Relaxed point defects in As7In8Te2Rb (P-4m2)

Each is one defect in a periodic cell, named by the atoms that it adds and removes. Nearby atoms may have rearranged, and its site needn't be the most stable one. Unless it was free, the lattice is the bulk crystal's, which may come from another functional.

As in place of one In atom (As36In39Rb5Te10, charge +2), relaxed in r2SCAN:
90
Lattice="-8.6919 -4.3459 0 -4.3459 8.6919 0 0 4.3459 -29.162" pbc="T T T"
In -2.176 4.345 -27.634
In -10.892 4.39 -27.635
In -6.485 4.385 -27.642
In -6.495 8.647 -27.633
In -10.904 8.652 -27.642
As -6.52 2.172 -26.192
As -2.149 6.536 -26.166
As -6.545 10.847 -26.166
As -10.872 6.522 -26.111
As -6.517 6.513 -26.11
In -8.678 2.163 -24.624
In -4.362 2.181 -24.622
In -8.694 6.519 -24.582
In -4.317 6.532 -24.612
In -4.378 10.848 -24.609
As -8.701 -0.007 -23.125
As -8.684 4.332 -23.114
As -4.339 4.351 -23.124
As -8.702 8.705 -23.113
As -4.346 8.689 -23.103
In -6.529 -0.006 -21.589
In -10.859 4.341 -21.586
In -6.511 4.349 -21.59
In -2.173 4.345 -21.589
In -6.526 8.693 -21.586
As -6.521 2.171 -20.093
As -2.173 2.173 -20.087
As -10.864 6.515 -20.087
As -6.523 6.519 -20.087
As -2.174 6.516 -20.085
In -8.692 2.173 -18.571
In -4.348 2.171 -18.574
In -8.694 6.517 -18.567
In -4.35 6.517 -18.57
In -4.346 10.862 -18.57
Te -8.683 0 -16.813
Te -8.693 4.344 -16.809
Te -4.347 4.343 -16.813
Te -8.691 8.693 -16.812
Te -4.344 8.689 -16.81
Rb -6.513 2.17 -14.596
Rb -2.177 2.179 -14.594
Rb -10.866 6.521 -14.596
Rb -6.514 6.512 -14.593
Rb -2.18 6.518 -14.598
Te -4.342 -0.021 -12.35
Te -4.353 8.711 -12.351
Te -8.69 0.02 -12.338
Te -8.694 4.331 -12.338
Te -4.346 4.341 -12.343
In -6.511 0.004 -10.6
In -10.875 4.339 -10.601
In -2.175 4.339 -10.593
In -6.517 4.351 -10.594
In -6.52 8.69 -10.598
As -10.884 2.166 -9.071
As -6.502 2.179 -9.072
As -2.173 2.164 -9.065
As -10.866 6.517 -9.082
As -6.522 6.525 -9.065
In -8.684 -2.201 -7.581
In -8.692 2.173 -7.61
In -4.337 2.183 -7.56
In -8.703 6.546 -7.58
In -4.357 6.505 -7.561
As -8.705 -0.004 -6.084
As -8.681 4.349 -6.083
As -4.363 0.02 -6.025
As -4.348 4.344 -5.997
As -4.33 8.668 -6.027
In -6.569 -0.034 -4.566
In -2.173 -0.002 -4.557
In -10.818 4.376 -4.566
In -2.138 4.314 -4.542
In -6.557 4.376 -4.539
As -6.522 -2.175 -3.027
As -10.758 2.179 -2.97
As -6.63 2.161 -2.969
As -2.228 2.161 -3.027
As -6.469 6.529 -3.025
In -8.721 -2.154 -1.57
In -8.669 6.496 -1.57
In -4.374 2.143 -1.463
As -8.694 2.173 -1.518
In -4.321 6.544 -1.463
As -8.692 0.111 -0.07
As -8.695 4.233 -0.068
As -8.704 -4.296 -0.003
As -4.339 -0.055 -0.005
As -4.348 4.344 -0.007

Rb in place of one Te atom (As35In40Rb6Te9, charge +1), loosely relaxed in r2SCAN:
90
Lattice="-8.6919 -4.3459 0 -4.3459 8.6919 0 0 4.3459 -29.162" pbc="T T T"
In -10.869 4.347 -27.656
In -6.52 4.33 -27.686
In -2.168 4.365 -27.67
In -10.874 8.677 -27.671
In -6.522 8.713 -27.686
As -6.534 2.156 -26.17
As -6.523 6.523 -26.213
As -6.511 10.888 -26.167
As -10.891 6.516 -26.142
As -2.157 6.527 -26.14
In -4.35 2.18 -24.695
In -8.681 6.492 -24.704
In -4.369 6.553 -24.699
In -8.675 2.15 -24.618
In -4.37 10.893 -24.613
As -4.435 4.372 -23.22
As -8.617 8.674 -23.226
As -8.697 0.004 -23.056
As -8.658 4.354 -23.148
As -4.389 8.689 -23.142
In -10.867 4.351 -21.72
In -2.32 4.369 -21.701
In -10.728 8.694 -21.702
In -6.515 4.397 -21.591
In -6.54 8.646 -21.595
As -6.446 2.166 -20.178
As -2.282 2.188 -20.193
As -10.808 6.506 -20.202
As -2.23 6.546 -20.194
As -6.529 6.521 -19.966
In -8.693 1.57 -18.916
In -4.368 11.414 -18.943
In -4.359 2.169 -18.562
In -8.777 6.266 -18.536
In -4.275 6.751 -18.547
Te -8.639 3.856 -16.923
Te -4.4 9.183 -16.937
Te -3.936 4.439 -16.797
Te -9.101 8.593 -16.795
Rb -8.666 -0.062 -15.844
Rb -6.51 6.509 -14.791
Rb -2.396 1.948 -14.358
Rb -6.312 2.385 -14.36
Rb -10.637 6.231 -14.406
Rb -2.369 6.758 -14.397
Te -8.695 -0.004 -12.414
Te -4.373 -0.102 -12.318
Te -8.649 4.274 -12.299
Te -4.326 4.432 -12.319
Te -4.381 8.749 -12.317
In -6.549 -0.003 -10.564
In -10.867 4.349 -10.557
In -2.152 4.354 -10.564
In -6.489 4.365 -10.523
In -6.544 8.677 -10.539
As -10.856 2.175 -9.063
As -6.511 2.168 -9.068
As -2.18 2.179 -9.074
As -10.877 6.521 -9.063
As -6.517 6.525 -9.03
In -8.703 -2.175 -7.546
In -8.684 2.18 -7.545
In -4.343 2.173 -7.544
In -8.705 6.524 -7.538
In -4.331 6.522 -7.534
As -8.692 0.004 -6.054
As -4.344 0.003 -6.043
As -8.691 4.349 -6.045
As -4.343 4.345 -6.046
As -4.343 8.697 -6.041
In -6.521 0.006 -4.534
In -2.171 -0.001 -4.527
In -2.169 4.347 -4.532
In -10.861 4.353 -4.526
In -6.517 4.35 -4.531
As -6.518 -2.163 -3.03
As -10.862 2.176 -3.032
As -6.521 2.177 -3.031
As -2.174 2.174 -3.03
As -6.516 6.518 -3.028
In -8.693 -2.166 -1.521
In -8.691 2.176 -1.518
In -4.348 2.176 -1.521
In -8.691 6.523 -1.521
In -4.341 6.521 -1.521
As -8.702 0.004 -0.013
As -4.34 0.002 -0.016
As -0.002 0.005 -0.022
As -4.341 4.348 -0.016
As -8.701 4.351 -0.016

Rb in place of one Te atom (As35In40Rb6Te9, charge +3), relaxed in r2SCAN:
90
Lattice="-8.6919 -4.3459 0 -4.3459 8.6919 0 0 4.3459 -29.162" pbc="T T T"
In -10.862 4.349 -27.709
In -6.516 4.344 -27.705
In -2.174 4.355 -27.701
In -10.858 8.684 -27.697
In -6.522 8.696 -27.703
As -6.493 2.168 -26.17
As -10.866 6.512 -26.163
As -6.514 6.519 -26.178
As -2.161 6.53 -26.167
As -6.529 10.873 -26.17
In -8.666 2.172 -24.713
In -4.338 2.182 -24.669
In -8.684 6.518 -24.706
In -4.34 6.532 -24.71
In -4.357 10.86 -24.705
As -8.687 0 -23.157
As -8.625 4.341 -23.169
As -4.397 8.694 -23.154
As -4.31 4.375 -23.145
As -8.701 8.679 -23.143
In -10.851 4.328 -21.81
In -6.536 -0.002 -21.689
In -2.138 4.345 -21.673
In -6.459 4.417 -21.666
In -6.564 8.642 -21.643
As -10.762 6.473 -20.174
As -6.399 2.196 -20.144
As -2.25 2.163 -20.102
As -2.234 6.549 -20.14
As -6.516 6.52 -19.992
In -8.654 2.827 -19.082
In -4.317 10.206 -19.082
In -4.345 2.166 -18.459
In -8.705 6.528 -18.482
In -4.331 6.506 -18.488
Rb -8.845 -0.008 -16.899
Te -8.636 4.24 -16.729
Te -3.993 4.355 -16.705
Te -9.157 8.678 -16.727
Te -4.428 8.796 -16.731
Rb -6.547 6.523 -14.401
Rb -2.344 2.035 -14.174
Rb -6.419 2.292 -14.185
Rb -10.814 6.39 -14.207
Rb -2.282 6.66 -14.189
Te -8.716 0.002 -12.488
Te -4.379 -0.064 -12.292
Te -8.689 4.327 -12.289
Te -4.364 4.406 -12.294
Te -4.402 8.716 -12.286
In -6.582 -0.004 -10.568
In -2.158 4.349 -10.57
In -10.889 4.344 -10.515
In -6.527 4.362 -10.493
In -6.562 8.674 -10.489
As -10.859 2.16 -9.06
As -6.545 2.157 -9.069
As -2.182 2.188 -9.066
As -10.904 6.53 -9.061
As -6.534 6.517 -9.008
In -4.363 2.172 -7.555
In -8.713 -2.177 -7.529
In -8.698 2.172 -7.528
In -8.729 6.526 -7.533
In -4.337 6.508 -7.531
As -8.702 -0.002 -6.041
As -4.355 0.007 -6.048
As -8.708 4.349 -6.045
As -4.357 4.335 -6.046
As -4.349 8.686 -6.043
In -6.525 0.002 -4.538
In -2.18 -0.005 -4.541
In -10.872 4.343 -4.531
In -2.183 4.337 -4.537
In -6.531 4.352 -4.54
As -6.52 -2.171 -3.033
As -10.872 2.166 -3.033
As -6.525 2.177 -3.037
As -2.176 2.167 -3.031
As -6.524 6.519 -3.03
In -8.693 -2.178 -1.541
In -8.695 2.168 -1.544
In -4.353 2.176 -1.544
In -8.696 6.519 -1.536
In -4.349 6.521 -1.536
As -8.689 -0.003 -0.024
As -4.345 0.004 -0.023
As -13.035 4.346 -0.013
As -8.692 4.341 -0.024
As -4.348 4.347 -0.021

Rb in place of one Te atom (As35In40Rb6Te9, charge -1), loosely relaxed in r2SCAN:
90
Lattice="-8.6919 -4.3459 0 -4.3459 8.6919 0 0 4.3459 -29.162" pbc="T T T"
In -6.52 4.326 -27.667
In -2.17 4.356 -27.656
In -10.864 8.674 -27.656
In -6.52 8.704 -27.664
In -10.865 4.343 -27.649
As -6.528 2.155 -26.168
As -6.52 6.514 -26.203
As -6.507 10.878 -26.166
As -10.886 6.511 -26.149
As -2.148 6.521 -26.149
In -4.345 2.177 -24.666
In -8.683 6.492 -24.675
In -4.353 6.545 -24.679
In -8.672 2.148 -24.598
In -4.36 10.889 -24.596
As -4.404 4.369 -23.206
As -8.635 8.672 -23.209
As -8.691 0.001 -23.06
As -8.659 4.352 -23.142
As -4.373 8.683 -23.143
In -10.861 4.345 -21.684
In -2.292 4.357 -21.653
In -10.741 8.695 -21.652
In -6.505 4.398 -21.571
In -6.531 8.64 -21.581
As -2.224 2.169 -20.159
As -10.841 6.5 -20.177
As -2.187 6.545 -20.165
As -6.477 2.181 -20.147
As -6.52 6.523 -19.943
In -8.682 1.601 -18.753
In -4.357 11.438 -18.79
In -4.346 2.18 -18.583
In -8.793 6.323 -18.509
In -4.248 6.729 -18.513
Te -8.633 3.919 -16.884
Te -4.406 9.142 -16.889
Te -3.923 4.388 -16.762
Te -9.117 8.661 -16.761
Rb -8.677 -0.045 -15.777
Rb -6.51 6.525 -15.027
Rb -2.4 1.912 -14.467
Rb -6.312 2.433 -14.475
Rb -10.604 6.219 -14.539
Rb -2.415 6.802 -14.535
Te -4.387 -0.092 -12.351
Te -8.701 0.001 -12.373
Te -4.321 4.442 -12.35
Te -8.649 4.28 -12.327
Te -4.396 8.754 -12.343
In -6.538 -0.001 -10.57
In -10.873 4.347 -10.596
In -6.484 4.365 -10.562
In -2.172 4.351 -10.567
In -6.561 8.677 -10.572
As -10.867 2.181 -9.073
As -6.515 2.178 -9.076
As -2.193 2.169 -9.079
As -10.879 6.514 -9.075
As -6.525 6.524 -9.052
In -8.707 -2.178 -7.559
In -8.693 2.182 -7.558
In -8.71 6.522 -7.551
In -4.353 2.174 -7.546
In -4.342 6.522 -7.548
As -8.697 0.002 -6.064
As -8.696 4.35 -6.05
As -4.351 0 -6.047
As -4.348 4.347 -6.049
As -4.351 8.693 -6.048
In -6.528 -0.001 -4.537
In -2.176 -0.004 -4.529
In -10.866 4.345 -4.531
In -6.523 4.348 -4.534
In -2.17 4.343 -4.534
As -6.52 -2.171 -3.037
As -10.865 2.17 -3.035
As -6.522 2.173 -3.042
As -2.177 2.171 -3.032
As -6.522 6.516 -3.032
In -8.693 -2.176 -1.515
In -8.688 2.17 -1.517
In -4.353 2.17 -1.514
In -8.694 6.516 -1.515
In -4.345 6.516 -1.514
As -8.696 -0.002 -0.022
As -4.344 -0.005 -0.022
As -8.693 4.343 -0.022
As -4.345 4.342 -0.019
As -4.346 8.689 -0.02

Rb in place of one Te atom (As35In40Rb6Te9, charge +2, atomic moments summing to 0.6 μB), relaxed in r2SCAN:
90
Lattice="-8.6919 -4.3459 0 -4.3459 8.6919 0 0 4.3459 -29.162" pbc="T T T"
In -10.876 4.354 -27.68
In -6.525 4.351 -27.678
In -2.185 4.361 -27.673
In -10.867 8.692 -27.677
In -6.53 8.7 -27.68
As -6.513 2.175 -26.156
As -10.883 6.522 -26.151
As -6.524 6.528 -26.16
As -6.545 10.879 -26.157
As -2.176 6.535 -26.147
In -8.683 2.179 -24.679
In -8.7 6.53 -24.686
In -4.353 6.549 -24.67
In -4.375 10.879 -24.677
In -4.357 2.195 -24.646
As -8.635 4.355 -23.161
As -8.717 0.015 -23.133
As -4.329 4.384 -23.126
As -8.732 8.691 -23.141
As -4.399 8.719 -23.141
In -10.844 4.421 -21.767
In -6.556 -0.008 -21.658
In -2.17 4.346 -21.621
In -6.481 4.422 -21.633
In -6.593 8.711 -21.631
As -6.476 2.207 -20.109
As -2.231 2.181 -20.055
As -10.821 6.523 -20.1
As -2.274 6.595 -20.122
As -6.509 6.549 -19.998
In -4.343 9.588 -19.305
In -8.721 2.908 -19.041
In -4.361 2.195 -18.506
In -8.702 6.586 -18.529
In -4.361 6.539 -18.407
Rb -8.683 -0.357 -17.651
Te -8.617 4.338 -16.718
Te -3.945 4.337 -16.709
Te -9.118 8.715 -16.738
Te -4.418 8.763 -16.582
Rb -6.514 6.53 -14.433
Rb -10.912 2.279 -14.293
Rb -6.44 2.289 -14.276
Rb -10.821 6.425 -14.268
Rb -2.278 2.061 -14.248
Te -8.698 0.003 -12.415
Te -4.361 -0.032 -12.293
Te -8.679 4.344 -12.288
Te -4.344 4.394 -12.295
Te -4.368 8.699 -12.278
In -6.554 0 -10.556
In -2.153 4.351 -10.557
In -10.869 4.347 -10.515
In -6.509 4.36 -10.507
In -6.538 8.683 -10.504
As -10.854 2.165 -9.05
As -6.532 2.166 -9.057
As -2.175 2.185 -9.057
As -10.884 6.531 -9.051
As -6.523 6.52 -9.017
In -8.703 -2.173 -7.53
In -8.691 2.175 -7.526
In -4.354 2.174 -7.546
In -8.711 6.528 -7.53
In -4.335 6.515 -7.529
As -8.697 0 -6.036
As -4.352 0.006 -6.039
As -4.353 4.34 -6.04
As -8.702 4.352 -6.038
As -4.347 8.691 -6.038
In -6.524 0.001 -4.527
In -2.176 -0.001 -4.531
In -10.869 4.346 -4.523
In -6.527 4.35 -4.53
In -2.18 4.342 -4.529
As -6.523 -2.171 -3.02
As -10.874 2.17 -3.024
As -6.527 2.176 -3.026
As -2.177 2.172 -3.023
As -6.525 6.521 -3.024
In -8.698 -2.172 -1.519
In -8.698 2.17 -1.526
In -4.354 2.175 -1.526
In -8.696 6.522 -1.52
In -4.353 6.523 -1.52
As -8.7 0.002 -0.006
As -4.353 0.006 -0.008
As -0.007 0.003 -0.001
As -8.699 4.344 -0.013
As -4.356 4.348 -0.01

Rb in place of one As atom (As34In40Rb6Te10, charge +2), relaxed in r2SCAN:
90
Lattice="-8.6919 -4.3459 0 -4.3459 8.6919 0 0 4.3459 -29.162" pbc="T T T"
In -2.182 4.345 -27.766
In -6.529 4.328 -27.693
In -10.883 4.368 -27.725
In -10.881 8.692 -27.698
In -6.511 8.684 -27.745
As -2.23 6.514 -26.263
As -6.455 10.872 -26.259
As -6.524 2.158 -26.175
As -10.895 6.518 -26.176
As -6.536 6.53 -26.212
In -8.778 2.143 -24.785
In -4.259 2.152 -24.801
In -8.704 6.538 -24.725
In -4.368 6.531 -24.738
In -4.363 10.875 -24.663
As -8.698 4.313 -23.276
As -4.369 4.321 -23.279
As -8.718 0.042 -23.172
As -8.685 8.728 -23.226
As -4.357 8.67 -23.167
In -6.535 3.808 -21.866
In -6.504 0.694 -21.825
In -2.253 4.424 -21.763
In -10.814 4.531 -21.772
In -6.553 8.489 -21.712
As -10.641 6.889 -20.475
As -2.07 2.14 -20.327
As -6.715 6.143 -20.269
As -2.332 6.634 -20.258
In -12.771 6.691 -19.098
In -4.595 6.599 -18.891
In -8.811 6.415 -18.656
Rb -6.355 2.536 -18.454
In -2.747 1.74 -17.87
In -10.065 1.806 -17.899
Te -4.58 8.928 -17.165
Te -8.388 -0.133 -16.925
Te -3.763 4.556 -16.884
Te -9.074 4.254 -16.758
Te -8.755 8.558 -16.713
Rb -6.493 6.498 -14.465
Rb -6.544 2.162 -14.271
Rb -10.91 6.471 -14.323
Rb -2.135 2.197 -14.168
Rb -10.856 2.186 -14.117
Te -8.675 0.002 -12.281
Te -4.345 -0.029 -12.324
Te -4.368 4.347 -12.299
Te -8.673 4.381 -12.3
Te -4.364 8.67 -12.303
In -6.492 0.002 -10.51
In -2.181 4.345 -10.516
In -10.86 4.36 -10.527
In -6.524 4.355 -10.501
In -6.54 8.676 -10.522
As -10.867 2.18 -9.051
As -6.52 2.175 -9.036
As -2.183 2.166 -9.049
As -10.867 6.52 -9.035
As -6.523 6.521 -9.024
In -8.703 -2.177 -7.539
In -8.697 2.167 -7.536
In -4.349 2.177 -7.531
In -8.697 6.516 -7.522
In -4.341 6.523 -7.532
As -8.701 -0.005 -6.048
As -4.351 0.002 -6.042
As -8.696 4.339 -6.043
As -4.348 4.349 -6.042
As -4.35 8.692 -6.042
In -6.526 -0.002 -4.546
In -2.179 -0.005 -4.541
In -10.868 4.342 -4.541
In -6.525 4.343 -4.54
In -2.177 4.34 -4.539
As -6.527 -2.174 -3.05
As -10.864 2.169 -3.043
As -6.531 2.169 -3.043
As -2.177 2.167 -3.041
As -6.532 6.515 -3.041
In -8.695 -2.172 -1.551
In -4.356 2.162 -1.558
In -4.352 6.518 -1.563
In -8.697 2.168 -1.538
In -8.708 6.51 -1.549
As -4.347 4.342 -0.067
As -4.341 8.692 -0.055
As -8.698 -0.004 -0.029
As -4.373 -0.012 -0.047
As -8.708 4.342 -0.032

Rb in place of one As atom (As34In40Rb6Te10, charge +4), loosely relaxed in r2SCAN:
90
Lattice="-8.6919 -4.3459 0 -4.3459 8.6919 0 0 4.3459 -29.162" pbc="T T T"
In -10.874 4.361 -27.77
In -6.522 4.351 -27.801
In -2.175 4.356 -27.793
In -10.875 8.666 -27.799
In -6.517 8.698 -27.785
As -6.53 2.16 -26.295
As -6.498 6.518 -26.266
As -2.189 6.522 -26.261
As -6.519 10.879 -26.266
As -10.927 6.526 -26.221
In -8.687 2.127 -24.853
In -4.368 2.192 -24.862
In -8.697 6.519 -24.868
In -4.339 6.559 -24.785
In -4.406 10.823 -24.734
As -8.75 4.308 -23.335
As -4.316 4.336 -23.27
As -8.585 8.723 -23.324
As -8.813 0.02 -23.215
As -4.373 8.668 -23.161
In -10.838 8.332 -22.202
In -6.557 4.775 -22.112
In -10.839 4.336 -21.768
In -6.538 8.681 -21.654
In -2.261 4.384 -21.633
As -10.712 6.54 -20.311
As -2.293 2.178 -20.181
As -2.316 6.567 -20.185
As -6.76 6.467 -20.131
In -4.248 10.946 -19.07
Rb -6.314 2.367 -18.848
In -4.566 6.655 -18.811
In -8.838 6.412 -18.47
In -10.092 1.789 -17.779
In -2.724 1.85 -17.578
Te -4.518 8.888 -17.073
Te -8.422 -0.21 -16.944
Te -3.875 4.684 -16.833
Te -8.879 4.161 -16.746
Te -8.865 8.57 -16.665
Rb -6.494 6.534 -14.401
Rb -10.9 6.454 -14.268
Rb -6.535 2.182 -14.232
Rb -10.834 2.204 -14.036
Rb -2.088 2.178 -14.016
Te -8.651 0.021 -12.257
Te -4.343 -0.03 -12.265
Te -4.354 4.33 -12.255
Te -8.658 4.442 -12.257
Te -4.346 8.633 -12.244
In -6.497 0.012 -10.461
In -10.84 4.37 -10.477
In -6.51 4.363 -10.463
In -2.154 4.352 -10.482
In -6.526 8.674 -10.472
As -10.851 2.184 -9.025
As -6.514 2.186 -9.004
As -2.167 2.173 -9.025
As -10.863 6.53 -9.002
As -6.513 6.523 -8.987
In -8.697 -2.171 -7.516
In -8.69 2.175 -7.516
In -4.337 2.187 -7.52
In -8.692 6.523 -7.505
In -4.326 6.532 -7.518
As -8.689 0.004 -6.038
As -4.34 0.012 -6.041
As -8.692 4.347 -6.034
As -4.335 4.358 -6.041
As -4.341 8.699 -6.034
In -6.513 0.007 -4.561
In -2.17 0.003 -4.554
In -10.861 4.353 -4.551
In -6.512 4.351 -4.563
In -2.167 4.352 -4.555
As -6.521 -2.163 -3.061
As -10.866 2.178 -3.06
As -6.516 2.178 -3.066
As -2.173 2.18 -3.061
As -6.525 6.52 -3.064
In -8.693 -2.164 -1.593
In -8.688 2.174 -1.599
In -4.345 2.177 -1.593
In -8.696 6.514 -1.591
In -4.351 6.517 -1.598
As -8.706 0.01 -0.076
As -4.347 -0.001 -0.089
As -8.693 4.339 -0.078
As -4.346 4.351 -0.081
As -4.354 8.695 -0.092

Rb in place of one As atom (As34In40Rb6Te10, charge -2), relaxed in r2SCAN:
90
Lattice="-8.6919 -4.3459 0 -4.3459 8.6919 0 0 4.3459 -29.162" pbc="T T T"
In -10.879 4.311 -27.644
In -6.527 4.31 -27.635
In -2.194 4.268 -27.648
In -6.533 8.618 -27.631
In -10.887 8.657 -27.648
As -6.499 2.13 -26.155
As -10.9 6.49 -26.158
As -2.167 6.459 -26.199
As -6.547 6.46 -26.125
As -6.533 10.793 -26.145
In -8.686 2.062 -24.652
In -4.337 2.066 -24.572
In -8.762 6.497 -24.563
In -4.31 6.455 -24.641
In -4.362 10.809 -24.587
As -8.829 4.213 -23.171
As -8.62 -0.062 -23.124
As -4.322 4.281 -23.103
As -4.336 8.615 -23.118
As -8.833 8.655 -23.008
In -6.629 5.468 -22.346
In -2.1 4.37 -21.641
In -6.549 8.62 -21.613
In -10.905 4.15 -21.538
In -6.67 0.416 -21.272
As -10.638 6.5 -20.357
As -1.988 2.136 -20.137
As -2.066 6.407 -19.948
As -6.463 6.536 -19.882
Rb -5.253 3.223 -19.815
In -12.697 6.492 -18.836
In -8.254 1.946 -18.677
In -8.739 6.49 -18.532
In -4.223 6.503 -18.452
In -2.701 2.027 -17.533
Te -4.917 0.198 -17.139
Te -8.985 -0.269 -16.835
Te -4.487 8.795 -16.843
Te -8.928 4.361 -16.744
Te -4.388 4.373 -16.591
Rb -6.756 6.628 -14.924
Rb -6.685 2.238 -14.732
Rb -10.949 6.58 -14.705
Rb -2.249 6.555 -14.696
Rb -2.22 2.242 -14.15
Te -4.425 -0.009 -12.371
Te -8.75 4.394 -12.391
Te -4.393 8.667 -12.37
Te -8.738 0.084 -12.338
Te -4.446 4.421 -12.348
In -6.573 -0.005 -10.581
In -10.903 4.342 -10.618
In -6.609 4.334 -10.601
In -2.259 4.367 -10.599
In -6.578 8.65 -10.617
As -10.913 2.18 -9.08
As -6.565 2.166 -9.079
As -2.224 2.157 -9.124
As -10.916 6.504 -9.088
As -6.578 6.5 -9.079
In -8.753 -2.195 -7.59
In -8.738 2.15 -7.568
In -4.381 2.155 -7.584
In -8.746 6.502 -7.567
In -4.396 6.504 -7.575
As -8.731 -0.03 -6.072
As -4.384 -0.017 -6.066
As -8.731 4.323 -6.063
As -4.377 4.323 -6.074
As -4.387 8.675 -6.07
In -6.556 -0.036 -4.543
In -2.209 -0.033 -4.541
In -10.904 4.313 -4.543
In -6.549 4.31 -4.545
In -2.208 4.312 -4.545
As -6.548 -2.211 -3.041
As -10.89 2.135 -3.046
As -6.545 2.135 -3.042
As -2.202 2.14 -3.041
As -6.543 6.482 -3.044
In -8.721 -2.215 -1.509
In -8.717 2.122 -1.51
In -4.37 2.123 -1.505
In -8.714 6.462 -1.511
In -4.367 6.471 -1.512
As -4.364 -0.058 -0.022
As -8.706 -0.046 -0.011
As -8.709 4.289 -0.013
As -4.365 4.3 -0.017
As -4.367 8.646 -0.021

Rb in place of one As atom (As34In40Rb6Te10, charge -4), relaxed in r2SCAN:
90
Lattice="-8.6919 -4.3459 0 -4.3459 8.6919 0 0 4.3459 -29.162" pbc="T T T"
As -4.286 4.266 -29.119
As -8.638 4.41 -29.044
In -1.783 4.116 -27.971
In -6.315 8.665 -27.664
In -10.838 4.235 -27.57
In -6.438 4.391 -27.541
In -9.428 8.633 -26.716
As -2.197 6.295 -26.222
As -10.964 6.435 -26.111
As -6.493 10.849 -26.129
As -6.571 2.204 -26.044
As -6.552 6.543 -26.039
In -8.797 2.142 -24.641
In -4.333 2.118 -24.602
In -8.797 6.392 -24.566
In -4.306 6.475 -24.635
In -4.388 10.801 -24.575
As -8.735 -0.034 -23.059
As -4.369 4.304 -23.053
As -8.751 4.244 -23
As -8.735 8.608 -23.029
As -4.401 8.626 -23.028
In -6.564 -0.052 -21.555
In -6.543 4.269 -21.558
In -2.208 4.308 -21.563
In -10.937 4.3 -21.528
In -6.572 8.622 -21.531
As -6.582 2.108 -19.998
As -2.242 2.128 -20.021
As -6.595 6.441 -20.009
As -10.942 6.472 -20
As -2.242 6.465 -20.001
In -8.762 2.12 -18.515
In -4.405 2.122 -18.52
In -4.424 6.443 -18.521
In -8.766 6.456 -18.517
In -4.425 10.81 -18.522
Te -8.762 -0.059 -16.72
Te -8.774 4.287 -16.715
Te -4.418 4.287 -16.71
Te -8.756 8.64 -16.731
Te -4.417 8.628 -16.738
Rb -6.591 2.121 -14.59
Rb -2.229 2.125 -14.589
Rb -10.935 6.48 -14.589
Rb -6.587 6.472 -14.598
Rb -2.238 6.475 -14.58
Te -4.398 4.316 -12.456
Te -8.741 -0.026 -12.429
Te -4.387 -0.026 -12.438
Te -8.738 4.329 -12.439
Te -4.418 8.659 -12.434
In -6.558 0.003 -10.638
In -10.922 4.334 -10.649
In -2.236 4.333 -10.648
In -6.562 4.355 -10.65
In -6.578 8.688 -10.625
As -10.92 2.16 -9.162
As -6.535 2.187 -9.163
As -10.897 6.511 -9.164
As -2.197 2.172 -9.149
As -6.556 6.517 -9.14
In -8.706 -2.126 -7.607
In -8.726 2.141 -7.644
In -4.367 2.21 -7.616
In -8.74 6.487 -7.607
In -4.386 6.545 -7.596
As -4.369 0.006 -6.18
As -8.749 0.023 -6.103
As -8.733 4.302 -6.134
As -4.36 4.376 -6.11
As -4.343 8.729 -6.125
In -6.512 0.024 -4.599
In -2.204 0.017 -4.62
In -6.546 4.348 -4.571
In -10.872 4.287 -4.528
In -2.245 4.388 -4.447
As -6.448 -2.184 -3.117
As -2.32 2.101 -3.059
As -6.54 2.185 -3.065
As -6.416 6.544 -3.143
As -11.068 2.225 -2.892
In -8.75 -0.818 -2.47
In -8.576 6.567 -1.654
In -4.419 2.086 -1.478
In -8.748 2.195 -1.525
In -4.59 6.806 -1.165
As -4.219 4.32 -0.069
As -8.481 4.404 -0.116
Rb -7.46 -3.237 -0.017
